Relaxed crystal structures

Sc7Rh2Te2 (Imm2), relaxed in PBEsol:
{"group": "Imm2", "cell": {"a": 3.685, "b": 14.506, "c": 8.758}, "sites": [["Sc", "2a", 0, 0, 0], ["Sc", "4d", 0, 0.1315, 0.4155], ["Sc", "4d", 0, 0.3169, 0.6296], ["Sc", "4d", 0, 0.3521, 0.2631], ["Rh", "4d", 0, 0.2364, 0.9371], ["Te", "2a", 0, 0, 0.6645], ["Te", "2b", 0, 0.5, 0.7645]]}
